Relaxed crystal structures

Cr5SiB2 (I4/mcm), relaxed in PBEsol:
{"group": "I4/mcm", "cell": {"a": 5.541, "c": 10.243}, "sites": [["Cr", "4c", 0, 0, 0], ["Cr", "16l", 0.1663, 0.6663, 0.1374], ["Si", "4a", 0, 0, 0.25], ["B", "8h", 0.3797, 0.8797, 0]]}

V5SiB2 (I4/mcm), relaxed in PBEsol:
{"group": "I4/mcm", "cell": {"a": 5.726, "c": 10.653}, "sites": [["V", "4c", 0, 0, 0], ["V", "16l", 0.1695, 0.6695, 0.137], ["Si", "4a", 0, 0, 0.25], ["B", "8h", 0.3843, 0.8843, 0]]}
